Relaxed surfaces of CsBi2SeLiMg3 (Aem2)

Miller indices refer to the conventional cell with roughly a = 11.3 Å, b = 9.2 Å, c = 9.2 Å. A slab's termination, or an adsorbate's site, needn't be the most stable one. Unless it was free, the lattice is the bulk crystal's, which may come from another functional.

A (100) slab (4 Bi, 2 Cs, 2 Li, 6 Mg and 2 Se atoms), relaxed in r2SCAN+rVV10 with the first 7 atoms held:
16
Lattice="6.6076 0 0 -0.097 6.6069 0 0 0 25.4695" pbc="T T F"
Se 1.592 1.686 10.771
Li 3.282 0.022 12.004
Mg 3.257 3.302 12.004
Mg 6.553 3.309 11.998
Mg -0.096 6.605 12.004
Bi 4.932 1.651 13.799
Bi 1.58 4.955 13.799
Cs 4.874 1.629 8.641
Cs 1.602 5.013 8.641
Bi 4.903 4.936 10.227
Mg 0.014 0.02 15.71
Mg 3.235 3.289 15.71
Li 6.513 3.349 15.652
Mg 3.264 0.04 15.777
Se 4.852 4.986 16.707
Bi 1.589 1.69 17.354
